Computed properties of Rb4I7Cl (Amm2)

This crystal was built from RbCl2 (I4/mmm; itself a constructed crystal) by replacing 87.5% of the Cl by I in an ordered pattern.

How was it computed?
HSE06: hybrid DFT (our DFT code), gave the structure
r2SCAN: meta-GGA DFT (our DFT code), relaxed for itself

Computing times, on virtual CPUs of a shared AMD EPYC server
Method | k-points | One run
HSE06 (our DFT code) | 4×4×4 | 89 s on 8 CPUs
r2SCAN (our DFT code) | 4×4×4 | 78 s on 2 CPUs
r2SCAN+rVV10 (our DFT code) | 4×4×4 | 56 s on 2 CPUs
r2SCAN-L (VASP) | 4×4×4 | not given
One run is the wall time to compute the 12-atom cell from scratch, at fixed geometry with those k-points, plus any analysis of its bands, orbitals and charges, which differs between methods.

A machine-learned potential finds that this structure, once disturbed, distorts and gains at least 14 meV per atom. Spin-orbit coupling is left out of the properties listed below, though the crystal holds I. The formation energy's elemental references include the I2 molecule.

Where are the atoms?
data_Rb4I7Cl
_symmetry_space_group_name_H-M 'Amm2'
_symmetry_Int_Tables_number 38
_cell_length_a 7.227
_cell_length_b 7.212
_cell_length_c 24.934
_cell_angle_alpha 90
_cell_angle_beta 90
_cell_angle_gamma 90
loop_
_atom_site_label
_atom_site_fract_x
_atom_site_fract_y
_atom_site_fract_z
I1 0 0 0.6848
I2 0.5 0 0.1819
I3 0.5 0 0.8033
I4 0 0 0.3156
I5 0 0 0.5624
I6 0.5 0 0.0474
I7 0.5 0 0.9356
Cl1 0 0 0.4642
Rb1 0 0 0.8507
Rb2 0.5 0 0.3356
Rb3 0.5 0 0.6492
Rb4 0 0 0.1694

What does the calculation predict?
Band gap (eV): HSE06 gives 2.82, r2SCAN gives 1.89
Formation energy (eV/atom): HSE06 gives −1.204, r2SCAN gives −1.329
Volume per atom (Å³): HSE06 gives 54.15, r2SCAN gives 49.75
Harmonic-mean electron mass (m_e): r2SCAN gives 0.836

In HSE06 the gap is nearly direct in this ordered cell. Local-orbital LDA in the program CP2K disagrees on the volume per atom, giving 42.29 Å³. r2SCAN-L in the program VASP disagrees on the harmonic-mean electron mass, giving 1.090 m_e.

What is known of its stability?
At 0 K, PBEsol in our DFT code finds a vibration that is very soft or unstable.